Relaxed structures: amorphous SiO2/HfO2 with an oxide layer of 75% Ga and 25% Ac

Each slab has the added oxide between SiO2 below and HfO2 above. Learned potentials melted, quenched and relaxed it. DFT then relaxed only its middle, for up to 12 steps.

A slab (Ac2Ga6Hf24O108Si24), relaxed in r2SCAN:
164
Lattice="10.5 0 0 0 10.5 0 0 0 29" pbc="T T F"
O 7.549 8.555 5.37
O 10.416 8.448 5.507
O 9.002 6.321 5.551
O 5.518 10.246 5.714
O 6.22 2.295 5.901
Si 8.935 7.883 5.911
O 3.552 1.296 6.011
O 8.865 1.651 6.095
O 2.268 9.375 6.123
O 0.997 1.225 6.24
O 2.024 6.709 6.164
O 0.493 4.634 6.31
Si 5.123 1.172 6.392
O 8.237 4.099 6.361
Si 1.264 8.144 6.41
Si 6.49 9.203 6.449
Si 2.34 0.419 6.646
Si 7.66 2.62 6.613
Si 9.44 5.14 6.579
Si 1.809 5.321 7.03
Si 10.136 1.412 7.065
O 3.163 4.462 7.332
O 5.609 8.139 7.304
O 8.773 8.165 7.519
O 7.305 10.165 7.497
O 9.89 0.076 7.943
O 5.156 1.197 8.029
O 0.75 8.021 7.959
O 10.246 2.674 8.093
O 9.471 5.821 8.057
O 7.465 2.416 8.217
Si 8.641 9.618 8.221
O 2.434 0.303 8.255
O 1.423 5.681 8.583
O 5.323 3.706 8.73
Si 4.047 4.688 8.724
O 4.529 6.225 8.736
Si 0.167 6.698 8.756
Si 5.025 7.752 8.78
Si 6.013 2.256 8.926
O 3.753 8.69 9.197
Si 2.947 10.008 9.567
Si 10.339 2.551 9.769
O 8.535 9.32 9.786
O 6.152 7.87 9.936
O 3.298 4.586 10.148
O 1.331 3.005 10.183
O 10.175 7.191 10.214
O 10.309 1.022 10.335
O 1.595 9.562 10.332
O 5.989 1.815 10.453
O 9.153 3.325 10.546
O 3.866 0.33 10.601
Si 9.236 8.335 10.859
Si 2.476 3.623 11.134
Si 0.605 10.461 11.226
Si 4.706 1.454 11.398
Si 6.424 7.77 11.532
O 3.62 2.614 11.7
O 8.06 7.739 11.776
O 10.008 9.389 11.845
Si 8.579 3.291 12.119
O 7.131 4.009 12.207
O 5.79 6.504 12.266
O 1.477 0.586 12.428
O 1.777 4.296 12.415
O 5.871 9.029 12.369
O 8.58 1.8 12.711
O 5.423 1.103 12.79
O 9.636 4.241 12.932
Ga 6.183 5.03 13.331
Ac 7.752 10.299 13.506
Si 0.603 4.401 13.559
O 1.728 8.658 13.579
Si 1.769 10.268 13.818
O 4.535 5.539 14.167
Ac 4.406 7.942 14.157
O 0.77 5.806 14.276
O 3.287 0.061 14.366
Ga 4.726 1.249 14.463
O 0.808 3.125 14.62
O 0.506 0.247 14.721
Ga 0.759 7.534 14.769
O 4.149 2.862 15.035
O 6.715 4.498 15.093
O 6.644 8.32 15.16
O 9.59 8.071 15.264
O 6.25 0.848 15.368
Ga 2.38 2.922 15.493
Ga 4.62 4.638 15.734
O 2.194 7.722 15.972
O 8.713 10.491 16.192
Hf 10.397 1.227 16.272
O 2.779 4.547 16.311
Hf 8.076 8.294 16.465
O 2.007 1.444 16.551
O 8.582 2.678 16.662
Hf 7.381 4.431 16.927
Hf 7.201 1.1 17.107
O 5.402 5.529 17.224
O 8.168 6.323 17.21
O 6.086 2.857 17.529
O 0.448 3 17.615
O 0.462 6.348 17.641
O 0.693 9.902 17.567
O 6.55 9.76 17.663
Hf 1.901 8.05 17.852
Hf 1.721 4.722 18.001
O 3.775 8.539 18.273
Ga 2.176 1.542 18.394
O 8.809 8.322 18.588
O 8.851 1.042 18.715
O 2.883 6.21 18.697
O 3.82 0.841 18.758
O 2.989 3.259 18.759
O 8.502 4.488 18.876
Hf 9.49 6.373 18.939
Hf 4.836 6.351 19.02
Hf 9.677 2.898 19.138
Hf 5.145 9.768 19.057
Hf 9.964 9.851 19.14
Hf 4.895 2.7 19.163
O 6.116 1.111 19.633
O 0.805 1.159 19.612
O 5.936 7.932 19.648
O 0.686 8.134 19.613
O 0.485 4.582 19.657
O 5.642 4.587 19.658
O 4.704 2.824 21.263
O 9.956 2.828 21.253
O 4.705 6.321 21.262
O 9.956 6.32 21.253
O 4.709 9.821 21.261
O 9.959 9.82 21.253
O 1.983 2.816 21.455
O 7.23 2.82 21.458
O 1.984 6.316 21.457
O 7.232 6.319 21.458
O 1.986 9.816 21.452
O 7.233 9.819 21.453
Hf 0.873 1.065 21.737
Hf 6.121 1.068 21.746
Hf 0.87 4.566 21.74
Hf 6.118 4.57 21.748
Hf 0.873 8.065 21.737
Hf 6.121 8.069 21.746
Hf 3.454 2.815 22.847
Hf 8.708 2.819 22.84
Hf 3.455 6.315 22.847
Hf 8.709 6.317 22.841
Hf 3.456 9.815 22.844
Hf 8.71 9.817 22.838
O 4.751 1.069 23.218
O 10.003 1.071 23.207
O 4.749 4.57 23.221
O 10.002 4.571 23.214
O 4.751 8.068 23.218
O 10.004 8.067 23.209
O 2.309 1.064 23.268
O 7.564 1.068 23.268
O 2.308 4.564 23.27
O 7.561 4.569 23.271
O 2.309 8.067 23.268
O 7.563 8.07 23.269

A slab (Ac2Ga6Hf24O108Si24), relaxed in r2SCAN:
164
Lattice="10.5 0 0 0 10.5 0 0 0 29" pbc="T T F"
O 5.884 4.93 5.316
O 6.747 2.186 5.402
O 7.482 9.965 5.468
O 4.007 6.961 5.601
O 6.456 7.503 5.614
O 4.28 2.982 5.765
O 2.08 8.963 5.808
O 2.395 1.121 5.884
O 1.597 6.34 5.938
Si 5.82 3.424 5.972
O 1.711 3.65 5.968
Si 5.43 6.338 6.044
Si 7.099 0.85 6.269
Si 2.645 7.499 6.29
O 8.898 7.745 6.327
Si 7.484 8.54 6.28
Si 2.865 2.581 6.405
O 9.919 5.189 6.388
Si 1.023 4.974 6.579
Si 1.762 10.338 6.639
O 0.201 0.15 6.968
O 5.765 0.5 7.168
Si 9.241 6.435 7.217
O 8.332 1.097 7.288
O 6.34 3.605 7.513
O 5.428 6.012 7.659
O 7.07 8.876 7.828
O 7.943 5.783 7.908
O 2.886 7.628 7.895
O 3.097 2.569 8.004
Si 9.657 0.679 8.099
O 2.472 10.2 8.083
O 1.308 4.886 8.181
Si 6.574 5.019 8.296
O 10.321 6.966 8.338
Si 6.027 9.979 8.419
Si 3.154 8.936 8.816
O 10.076 2.051 8.893
O 4.735 9.194 8.947
O 9.364 10.038 9.193
Si 0.515 5.753 9.31
Si 3.107 2.687 9.633
O 6.588 0.297 9.678
O 6.446 4.727 9.873
O 4.348 1.724 10.062
O 10.324 4.47 10.06
O 1.658 2.31 10.218
Si 0.115 2.839 10.195
O 2.668 8.789 10.315
O 3.361 4.067 10.506
O 1.226 6.606 10.478
Si 9.258 9.454 10.672
Si 5.671 1.102 10.754
O 8.345 8.182 11.003
O 6.781 2.332 11.108
Si 1.503 8.056 11.135
O 0.257 9.053 11.174
Si 6.569 3.997 11.312
O 9.927 2.344 11.533
O 8.671 10.408 11.909
O 5.385 0.323 12.069
Si 3.609 4.138 12.139
O 7.942 4.244 12.078
Ga 8.386 1.745 12.17
O 5.241 4.182 12.207
O 2.136 7.954 12.612
O 3.021 5.495 12.778
O 7.076 6.752 12.909
O 2.956 2.928 13.011
Hf 8.326 8.484 13.019
Ga 8.267 5.43 13.397
O 9.599 6.784 13.42
Si 2.721 6.812 13.642
Ac 3.906 10.081 13.748
O 1.654 0.826 13.857
O 8.052 1.905 13.94
O 4.12 7.486 14.131
O 6.759 8.983 14.076
Si 1.961 2.401 14.248
Ga 5.954 7.334 14.282
O 0.576 3.212 14.352
O 10.228 8.885 14.374
O 1.487 6.68 14.687
Si 10.468 7.279 14.755
O 8.73 4.639 14.94
Ga 9.42 2.836 14.965
O 5.597 3.359 15.041
Ga 0.779 10.28 15.155
O 5.172 0.545 15.312
Hf 6.578 1.8 15.464
O 6.532 6.192 15.531
O 2.779 2.356 15.651
O 9.944 0.828 15.83
O 2.302 9.407 15.753
Ga 5.369 4.822 16.032
O 9.714 6.943 16.126
O 3.743 5.443 16.338
O 8.321 2.705 16.466
Hf 8.251 5.581 16.81
O 6.912 0.716 17.404
Hf 8.886 1.071 17.517
O 6.593 4.521 17.455
O 1.636 0.583 17.6
Hf 2.929 2.165 17.627
O 1.678 7.459 17.676
Hf 2.773 9.186 17.718
O 1.967 3.981 17.823
O 7.608 7.203 17.896
Hf 2.956 5.941 18.05
O 4.292 7.859 18.075
O 4.039 0.229 18.343
O 9.617 5.06 18.255
O 4.706 2.668 18.371
O 9.636 9.981 18.568
O 9.912 2.173 18.831
Ac 10.115 7.516 18.956
Hf 5.817 0.598 19.112
Hf 6.006 7.339 19.115
Hf 0.516 3.952 19.207
O 4.558 5.589 19.219
Hf 0.676 0.53 19.347
Hf 5.904 4.03 19.276
O 1.728 9.309 19.638
O 1.842 2.238 19.717
O 1.539 5.668 19.725
O 6.58 9.263 19.657
O 6.908 2.239 19.764
O 7.045 5.685 19.851
O 0.474 0.492 21.381
O 5.725 0.489 21.384
O 0.47 3.979 21.392
O 5.721 3.979 21.386
O 0.472 7.478 21.381
O 5.723 7.479 21.379
O 2.998 0.482 21.572
O 8.248 0.486 21.58
O 2.995 3.978 21.586
O 8.246 3.982 21.589
O 2.994 7.476 21.57
O 8.245 7.484 21.577
Hf 1.878 2.229 21.871
Hf 7.13 2.233 21.873
Hf 1.878 5.726 21.871
Hf 7.13 5.732 21.868
Hf 1.883 9.23 21.859
Hf 7.133 9.234 21.867
Hf 4.464 0.479 22.963
Hf 9.718 0.483 22.966
Hf 4.466 3.977 22.968
Hf 9.714 3.982 22.975
Hf 4.463 7.477 22.958
Hf 9.714 7.482 22.964
O 0.506 2.229 23.345
O 5.754 2.231 23.343
O 0.505 5.734 23.342
O 5.754 5.731 23.335
O 0.506 9.234 23.326
O 5.754 9.23 23.33
O 3.315 2.225 23.398
O 8.566 2.232 23.402
O 3.316 5.732 23.394
O 8.565 5.737 23.396
O 3.315 9.227 23.384
O 8.567 9.233 23.395

A slab (Ac2Ga6Hf24O108Si24), relaxed in r2SCAN:
164
Lattice="10.5 0 0 0 10.5 0 0 0 29" pbc="T T F"
O 0.84 8.941 5.287
O 9.098 7.178 5.529
O 5.346 7.885 5.606
O 3.725 9.862 5.55
O 6.382 10.398 5.741
O 8.989 4.465 5.792
O 1.665 0.791 5.854
O 8.192 1.866 5.947
O 2.261 3.598 6.018
O 4.191 5.452 5.982
O 6.791 5.821 6.007
Si 2.143 9.735 5.991
Si 9.937 8.491 6.066
Si 5.168 9.394 6.174
O 8.937 9.77 6.156
Si 8.383 5.905 6.276
Si 5.375 6.476 6.405
Si 7.77 0.373 6.455
Si 1.586 2.216 6.616
Si 9.028 3.075 6.643
O 0.037 2.566 6.822
Si 2.922 4.879 6.81
O 1.899 6.135 7.049
O 2.336 8.826 7.352
O 10.449 7.977 7.521
Si 1.474 7.513 7.829
O 5.347 9.317 7.802
O 8.534 5.994 7.901
O 2.355 1.893 8.002
O 5.153 6.781 8.002
O 7.542 0.557 8.05
O 8.458 3.424 8.141
O 3.437 4.273 8.241
Si 5.214 8.133 8.917
Si 8.52 4.809 9.012
Si 2.932 2.97 9.056
O 1.532 7.162 9.413
O 4.343 2.333 9.558
Si 7.718 0.525 9.666
O 3.894 8.326 9.782
O 9.887 4.758 9.881
O 6.52 8.183 9.856
O 7.311 4.996 10.069
O 8.325 1.957 10.239
O 8.783 9.942 10.157
O 2.103 3.289 10.449
O 6.295 0.201 10.52
Ga 4.699 1.114 10.78
Si 1.096 7.388 10.955
O 10.333 8.346 11.002
O 3.31 0.014 11.202
Si 3.586 8.945 11.248
Si 6.494 8.55 11.445
Si 10.091 4.854 11.471
O 3.614 5.126 11.52
Si 7.272 5.41 11.623
O 0.786 5.925 11.703
Si 9.375 9.521 11.722
Si 8.891 2.011 11.756
Si 2.87 3.736 11.831
O 2.364 8.022 11.807
O 6.413 6.795 11.868
O 9.724 0.681 12.119
O 10.021 3.287 12.098
O 4.989 8.718 12.08
O 8.778 5.525 12.178
O 7.816 9.001 12.218
O 3.989 2.532 12.286
O 6.319 4.518 12.541
Ga 4.922 5.786 12.53
O 7.586 2.273 12.64
O 1.886 3.84 13.125
O 10.091 9.126 13.235
O 5.085 0.552 13.585
Si 4.316 1.941 13.816
Ga 7.43 3.218 14.17
O 4.364 5.949 14.23
Hf 0.601 2.711 14.301
O 2.875 1.793 14.581
O 5.402 2.937 14.566
Si 0.07 8.759 14.685
O 9.072 2.469 14.806
O 1.692 9.066 14.934
Ga 5.845 10.098 14.946
O 10.405 7.159 15.01
O 6.303 8.39 14.971
O 7.208 4.8 15.13
Ga 5.364 4.73 15.177
Ac 2.079 6.116 15.267
O 0.598 1.098 15.497
O 0.703 4.086 15.671
O 9.535 9.453 15.773
Hf 2.392 0.161 15.919
Ac 7.969 7.226 15.911
O 7.093 0.612 15.994
O 4.474 0.06 16.283
Hf 9.124 0.906 16.271
O 4.437 4.705 16.71
O 9.604 2.47 17.562
O 1.609 5.67 17.634
O 1.937 9.797 17.586
O 1.921 2.458 17.683
Hf 5.842 0.632 17.784
O 6.93 2.523 17.758
Hf 0.554 3.872 17.777
O 6.803 9.114 17.812
O 6.812 5.781 17.879
Hf 5.561 4.069 18.215
O 8.984 0.302 18.32
O 4.595 2.092 18.43
O 3.909 7.311 18.585
O 9.044 7.567 18.705
Ga 5.461 8.179 18.711
O 9.398 4.398 19.039
O 4.591 9.837 18.99
Hf 8.283 2.421 19.172
Hf 2.651 5.928 19.314
Hf 8.21 9.29 19.303
Hf 2.666 9.353 19.311
Hf 2.895 2.468 19.383
Hf 8.124 5.894 19.369
O 4.047 4.393 19.456
O 6.975 0.678 19.767
O 1.532 4.072 19.78
O 1.956 0.676 19.907
O 6.945 4.065 19.868
O 1.658 7.649 19.898
O 6.75 7.648 19.93
O 2.856 2.388 21.505
O 8.105 2.399 21.496
O 2.858 5.893 21.503
O 8.108 5.885 21.496
O 2.854 9.39 21.504
O 8.103 9.386 21.496
O 0.331 2.392 21.691
O 5.579 2.392 21.691
O 0.334 5.893 21.696
O 5.581 5.89 21.689
O 0.328 9.392 21.69
O 5.577 9.392 21.692
Hf 1.448 0.641 21.987
Hf 6.694 0.642 21.979
Hf 1.45 4.141 21.987
Hf 6.702 4.141 21.982
Hf 1.45 7.643 21.989
Hf 6.697 7.641 21.979
Hf 4.116 2.389 23.087
Hf 9.363 2.391 23.08
Hf 4.118 5.889 23.085
Hf 9.363 5.889 23.082
Hf 4.113 9.389 23.087
Hf 9.361 9.389 23.079
O 8.071 0.642 23.445
O 8.072 7.638 23.448
O 0.011 0.641 23.509
O 2.822 0.64 23.458
O 5.264 0.641 23.511
O 0.016 4.139 23.511
O 2.827 4.143 23.457
O 5.269 4.14 23.509
O 8.074 4.143 23.457
O 0.013 7.642 23.512
O 2.824 7.643 23.46
O 5.267 7.64 23.508

A slab (Ac2Ga6Hf24O108Si24), relaxed in r2SCAN:
164
Lattice="10.5 0 0 0 10.5 0 0 0 29" pbc="T T F"
O 9.739 0.756 5.406
O 1.187 9.284 5.535
O 9.006 8.667 5.733
O 8.738 3.546 5.832
O 8.251 6.157 5.817
Si 10.173 9.781 5.992
O 3.973 8.956 6.135
O 2.245 6.961 6.192
O 6.047 0.08 6.251
Si 9.345 2.083 6.316
O 5.645 2.652 6.342
O 3.972 4.904 6.341
O 6.487 8.022 6.404
Si 2.411 8.58 6.407
Si 8.047 7.609 6.531
Si 8.325 4.835 6.754
Si 5.438 9.182 6.81
O 3.032 2.526 6.86
O 0.265 2.458 6.982
Si 4.377 3.445 6.974
Si 6.451 1.424 7.054
Si 2.793 5.747 7.121
O 8.058 1.578 7.177
Si 1.647 2.975 7.615
O 1.712 4.614 7.592
O 6.914 4.845 7.601
O 10.213 9.863 7.613
O 9.506 5.06 7.867
O 2.159 9.079 7.943
O 8.411 7.379 8.139
O 3.34 6.514 8.433
O 4.755 3.789 8.534
O 0.404 7.352 8.536
O 5.422 9.258 8.453
O 5.941 1.275 8.587
Si 0.667 8.96 8.557
Si 9.608 6.411 8.765
O 1.731 2.239 9.044
Si 6.05 4.673 8.982
Si 5.514 0 9.482
O 5.568 6.051 9.613
Si 4.002 6.382 9.908
O 7.063 3.957 10.017
O 0.488 9.489 10.057
O 4.142 0.421 10.268
O 9.496 5.989 10.332
Si 1.322 2.513 10.572
O 6.672 10.217 10.579
O 0.707 3.995 10.7
O 3.313 5.241 10.813
O 4.077 7.753 10.807
O 0.383 1.357 11.194
O 5.296 2.55 11.241
Si 4.037 1.592 11.396
O 2.692 2.459 11.43
Si 6.775 3.167 11.382
Si 0.108 10.265 11.425
O 7.848 1.967 11.514
Si 10.348 5.171 11.452
Si 7.601 0.379 11.729
O 9.021 10.135 11.77
O 0.897 6.209 12.182
Si 4.436 7.586 12.389
Ga 2.659 5.261 12.505
O 9.562 4.391 12.621
O 5.68 6.568 12.617
O 0.968 9.594 12.611
O 6.753 4.132 12.666
O 4.099 0.924 12.872
O 4.837 8.973 13.041
O 6.751 0.271 13.126
O 3.107 7.008 13.14
Si 5.818 5.19 13.453
Si 5.215 10.437 13.501
O 4.276 4.631 13.561
Hf 1.086 7.844 13.635
O 1.802 4.273 13.931
Ga 0.008 3.701 14.001
O 9.773 7.978 14.297
O 0.09 2.032 14.752
O 6.417 5.353 14.934
O 2.326 8.832 14.93
O 4.936 0.137 15.091
Ga 3.298 4.32 15.139
O 6.901 8.365 15.253
O 3.723 2.559 15.378
Ac 2.095 0.653 15.511
O 9.44 4.314 15.474
O 1.214 6.557 15.47
O 7.269 2.528 15.806
Ga 7.588 4.376 15.851
Hf 8.723 8.458 15.896
O 9.308 10.383 16.011
Ga 5.762 9.303 16.237
Hf 9.223 1.742 16.276
Ga 10.48 5.565 16.427
Hf 5.299 1.869 16.468
O 3.591 5.596 16.452
Hf 2.47 7.66 16.61
O 9.312 6.817 17.001
O 6.499 0.269 17.079
O 4.279 8.636 17.062
O 1.353 9.266 17.355
O 0.895 4.431 17.492
O 3.93 0.956 17.646
O 0.445 1.61 17.62
O 4.728 3.398 17.738
O 7.569 4.607 17.658
O 7.836 8.764 17.86
O 8.465 1.755 18.218
Hf 4.157 5.303 18.421
O 2.873 6.957 18.563
O 5.435 6.801 18.824
Hf 7.526 10.48 18.828
Hf 0.938 10.429 18.916
Hf 0.831 3.25 19.015
Ac 7.861 6.718 19.033
Hf 4.242 8.436 19.147
Hf 7.515 3.252 19.178
O 6.131 1.687 19.342
Hf 4.08 2.164 19.278
O 2.089 1.623 19.468
O 2.76 4.117 19.525
O 9.551 10.034 19.593
O 9.466 4.067 19.654
O 5.936 4.427 19.744
O 2.601 9.544 19.702
O 5.925 9.5 19.676
O 0.729 2.976 21.3
O 4.254 2.977 21.302
O 7.742 2.974 21.305
O 0.744 8.226 21.298
O 4.263 8.228 21.295
O 7.753 8.225 21.3
O 0.744 0.254 21.491
O 4.249 0.256 21.489
O 7.747 0.256 21.498
O 0.746 5.502 21.498
O 4.251 5.503 21.499
O 7.747 5.505 21.504
Hf 2.496 4.396 21.782
Hf 5.999 4.39 21.791
Hf 9.493 4.389 21.789
Hf 2.498 9.645 21.775
Hf 6 9.641 21.779
Hf 9.495 9.64 21.781
Hf 0.741 1.727 22.883
Hf 4.246 1.726 22.884
Hf 7.743 1.727 22.891
Hf 0.75 6.979 22.884
Hf 4.254 6.981 22.883
Hf 7.752 6.981 22.89
O 2.488 3.026 23.25
O 2.505 8.279 23.247
O 2.494 0.586 23.301
O 5.991 0.581 23.306
O 9.496 0.581 23.308
O 5.993 3.024 23.268
O 9.487 3.024 23.266
O 2.5 5.839 23.307
O 5.999 5.835 23.315
O 9.502 5.834 23.312
O 6.004 8.277 23.259
O 9.5 8.276 23.261

A slab (Ac2Ga6Hf24O108Si24), relaxed in r2SCAN:
164
Lattice="10.5 0 0 0 10.5 0 0 0 29" pbc="T T F"
O 0.157 7.94 5.439
O 8.508 2.124 5.471
O 2.84 7.321 5.521
O 8 7.351 5.482
O 0.565 1.267 5.625
O 2.162 9.77 5.635
O 5.884 2.443 5.71
O 5.411 6.386 5.686
O 3.276 1.653 5.842
O 7.429 4.682 5.839
O 9.048 9.944 5.837
Si 1.643 8.293 6.018
Si 9.534 1 6.104
Si 7.337 3.072 6.144
Si 9.2 8.319 6.088
Si 6.974 6.236 6.157
Si 1.981 0.748 6.251
Si 3.934 6.487 6.38
O 3.195 5.057 6.605
Si 4.66 1.943 6.66
O 4.979 0.571 7.476
O 1.437 8.235 7.615
O 9.583 1.3 7.707
O 4.41 3.12 7.75
O 9.196 7.953 7.691
O 7.467 2.858 7.753
O 7.012 6.582 7.759
O 4.149 7.168 7.822
O 1.915 0.639 7.896
Si 3.121 4.091 7.893
O 1.792 3.168 8.025
O 7.395 0.229 8.323
Si 8.22 1.629 8.511
Si 5.835 0.018 8.729
Si 8.152 7.243 8.719
Si 1.863 1.843 8.988
O 5.691 8.939 8.954
O 9.109 5.973 9.122
Si 4.487 7.897 9.203
Si 1.697 8.477 9.179
O 2.991 4.916 9.356
O 3.235 8.88 9.463
O 1.45 7.018 9.842
O 3.195 1.859 9.9
O 5.564 0.922 10.027
O 0.78 9.502 10.025
O 8.413 1.724 10.087
O 0.677 1.923 10.058
O 7.654 7.787 10.166
O 5.236 3.579 10.304
Si 1.894 5.591 10.369
O 4.719 6.825 10.383
O 0.525 4.735 10.485
Si 9.511 5.283 10.501
Si 4.625 2.107 10.604
O 8.436 4.138 10.768
Ga 5.174 5.183 11.04
Si 8.441 2.658 11.389
Si 7.822 7.12 11.644
Si 0.797 2.041 11.684
O 9.257 6.359 11.712
Si 0.946 9.548 11.668
O 2.424 5.801 11.952
O 6.683 5.943 11.974
O 2.339 8.851 12.047
O 1.076 0.557 12.226
O 4.606 1.902 12.217
O 9.816 2.462 12.224
O 1.954 3.028 12.172
O 7.178 2.482 12.335
O 10.169 8.837 12.323
O 4.577 4.819 12.917
Ga 2.957 7.449 12.872
O 7.647 8.095 12.9
O 6.396 0.088 13.011
Si 5.98 1.644 13.081
Ga 2.797 4.25 13.147
O 4.757 7.68 13.405
Ga 5.752 6.075 13.608
Ga 6.238 9.026 13.866
Hf 9.465 8.595 14.154
O 5.883 2.166 14.579
O 2.501 7.293 14.651
O 2.017 4.102 14.82
O 0.501 9.545 14.911
O 7.848 9.203 15.138
O 6.281 6.794 15.177
O 9.434 7.021 15.414
O 5.201 9.407 15.408
Hf 4.232 7.715 15.774
Ga 2.094 2.646 15.889
O 3.153 1.166 16.19
Ac 6.716 0.797 16.26
O 3.871 5.746 16.305
O 0.56 1.554 16.364
Ac 1.097 6.155 16.385
Hf 1.539 10.184 16.403
Hf 7.733 7.409 16.637
O 7.255 5.132 16.863
O 2.857 8.561 17.095
O 8.358 2.5 17.216
O 5.123 3.098 17.42
O 9.845 4.424 17.515
Si 8.217 4.067 17.583
Hf 5.185 5.106 17.554
O 5.729 7.379 17.633
O 2.095 3.269 17.669
O 0.409 9.135 17.662
O 7.67 9.205 17.669
Hf 10.317 2.233 18.115
Hf 3.879 1.683 18.169
O 5.283 0.223 18.345
O 9.004 6.92 18.288
O 2.22 0.388 18.578
O 9.547 0.646 18.907
O 1.091 5.812 18.922
O 4.024 5.373 19.071
Hf 5.818 8.9 19.059
Hf 9.279 9.177 19.084
O 8.018 4.255 19.187
Hf 2.159 9.024 19.161
Hf 2.414 4.332 19.412
Hf 9.688 5.406 19.514
O 3.692 2.727 19.826
O 0.414 3.316 19.771
O 3.983 8.383 19.755
O 0.451 8.277 19.92
O 7.518 8.379 19.935
O 2.254 4.304 21.468
O 5.751 4.311 21.465
O 9.252 4.305 21.463
O 2.255 9.553 21.467
O 5.752 9.56 21.463
O 9.249 9.556 21.464
O 2.252 1.776 21.659
O 5.751 1.783 21.657
O 9.253 1.778 21.659
O 2.252 7.025 21.661
O 5.752 7.033 21.664
O 9.252 7.028 21.654
Hf 0.503 2.892 21.949
Hf 4.001 2.896 21.949
Hf 7.502 2.897 21.946
Hf 0.502 8.142 21.946
Hf 7.503 8.147 21.947
Hf 4 8.145 21.951
Hf 5.751 0.31 23.047
Hf 9.25 0.307 23.049
Hf 9.251 5.558 23.046
Hf 2.251 0.306 23.051
Hf 2.251 5.556 23.052
Hf 5.751 5.559 23.052
O 0.502 4.262 23.42
O 4.003 4.264 23.424
O 7.502 4.264 23.42
O 0.5 9.512 23.418
O 4.003 9.514 23.424
O 7.502 9.515 23.422
O 0.501 1.454 23.478
O 4.001 1.456 23.475
O 7.5 1.457 23.473
O 0.499 6.705 23.475
O 3.999 6.705 23.479
O 7.505 6.707 23.474

A slab (Ac2Ga6Hf24O108Si24), relaxed in r2SCAN:
164
Lattice="10.5 0 0 0 10.5 0 0 0 29" pbc="T T F"
O 2.934 7.616 5.115
O 2.021 5.082 5.268
O 2.283 10.496 5.483
O 10.009 3.853 5.634
O 4.697 5.555 5.673
Si 3.159 6.142 5.799
O 1.854 2.555 5.888
O 7.084 4.106 5.889
Si 2.674 8.983 5.997
Si 1.091 3.98 6.067
O 6.705 0.15 6.247
O 9.384 10.019 6.443
Si 2.622 1.268 6.467
O 4.266 1.364 6.454
Si 8.585 3.684 6.48
Si 6.032 5.204 6.563
O 4.204 9.258 6.574
O 8.49 2.088 6.824
O 6.965 6.523 6.816
O 1.292 8.655 6.828
Si 5.177 0.056 6.853
Si 8.154 0.487 6.974
O 9.471 7.399 7.047
Si 10.236 8.835 7.239
O 2.877 6.383 7.386
O 1.141 4.42 7.633
O 8.774 4.814 7.66
Si 8.352 6.4 7.679
O 2.164 1.002 8.026
O 5.543 4.683 8.036
Si 2.068 5.465 8.449
O 5.476 10.496 8.416
O 8.065 0.122 8.553
O 3.588 2.892 8.632
O 10.206 9.215 8.82
Si 4.581 4.069 9.18
O 7.968 6.872 9.164
Si 2.766 1.707 9.317
O 1.074 6.337 9.419
O 5.846 2.464 9.469
O 3.281 5.075 9.456
Si 5.386 0.878 9.739
Si 9.114 10.06 9.671
O 3.81 0.818 10.174
O 1.571 2.133 10.275
O 9.793 0.763 10.532
Si 8.292 7.371 10.65
O 8.409 8.997 10.676
O 5.159 4.177 10.759
Si 0.723 6.693 10.97
O 6.248 0.88 11.112
Si 6.2 2.624 11.184
O 9.607 6.604 11.165
Si 0.567 1.428 11.314
O 1.058 8.261 11.321
O 7.696 3.183 11.393
O 7.059 6.955 11.615
O 1.484 5.765 12.026
O 1.303 0.253 12.157
O 0.191 2.669 12.278
Ga 4.333 4.317 12.402
Si 1.064 9.195 12.629
O 5.42 2.769 12.682
Hf 8.846 2.966 12.937
Si 6.488 6.764 13.091
O 5.273 5.712 13.199
O 2.978 4.117 13.539
Ga 1.21 4.731 13.527
O 9.767 4.79 13.574
O 5.709 8.123 13.581
O 2.376 8.895 13.552
O 10.246 9.131 13.589
O 8.756 1.214 13.704
O 7.689 6.467 14.16
O 4.856 0.025 14.267
O 7.702 3.856 14.496
Si 5.882 9.343 14.626
Si 8.601 5.213 14.65
O 7.38 9.837 14.813
Hf 2.898 10.423 14.814
Ac 3.477 6.785 14.896
Hf 9.338 10.3 14.908
O 1.352 5.867 15.033
O 0.954 0.644 15.059
Ac 5.558 2.729 15.176
O 0.793 3.389 15.438
O 3.404 1.629 15.873
Si 0.617 1.914 16.022
O 4.673 4.966 16.011
O 5.6 8.703 16.148
O 9.186 5.411 16.152
O 3.056 9.109 16.162
O 9.527 1.531 16.301
Ga 0.699 4.986 16.54
O 8.806 9.299 16.875
O 6.193 0.816 17.044
Ga 7.029 9.663 17.036
O 1.209 1.782 17.546
O 3.642 6.98 17.704
Hf 3.297 1.973 17.825
O 7.741 3.206 17.782
O 5.018 3.074 17.874
O 2.606 3.909 17.857
Hf 4.479 5.107 17.943
O 1.086 6.185 17.863
Hf 4.174 8.887 17.925
Hf 8.468 5.1 18.13
O 10.259 3.922 18.163
Hf 9.461 1.962 18.329
O 6.433 5.755 18.364
O 3.061 10.492 18.449
Ga 6.452 1.994 18.453
O 10.208 0.09 18.614
O 8.656 7.106 18.59
Ga 9.535 8.846 18.646
O 6.146 9.034 18.655
O 7.94 1.186 19.416
O 0.885 8.646 19.384
Hf 1.922 6.919 19.477
Hf 1.46 3.825 19.605
Hf 1.369 0.207 19.724
Hf 6.946 7.413 19.706
O 3.307 5.287 19.82
O 2.722 2.027 19.893
O 3.783 8.374 19.912
O 5.565 1.712 20.108
O 0.152 2.088 20.086
O 8.388 4.621 20.121
O 8.321 9.15 20.117
O 0.598 5.456 20.339
Hf 6.805 0.123 20.862
O 5.837 5.933 20.912
Hf 6.77 3.923 21.154
O 8.205 7.049 21.299
O 6.186 8.627 21.467
O 2.659 10.436 21.466
O 2.294 3.792 21.591
O 2.513 7.051 21.606
O 0.17 10.411 21.589
Hf 3.87 1.8 21.728
Hf 9.509 5.479 21.845
O 0.056 7.27 21.843
Hf 9.476 1.657 21.88
O 7.602 2.34 21.857
O 4.918 3.618 21.88
Hf 3.813 5.412 21.905
Hf 4.101 8.836 21.914
O 10.165 3.575 22.084
O 8.169 0.073 22.248
O 5.097 0.26 22.152
Hf 9.172 8.779 22.251
O 7.6 4.992 22.625
Hf 6.727 6.856 22.704
O 4.731 7.003 22.966
Hf 1.477 0.009 23.178
Hf 1.301 3.624 23.285
Hf 1.416 7.162 23.304
O 2.689 1.841 23.391
O 2.77 8.888 23.544
O 0.185 1.659 23.572
O 2.682 5.267 23.614
O 0.206 5.45 23.625
O 8.002 7.983 23.656
O 0.243 8.92 23.729
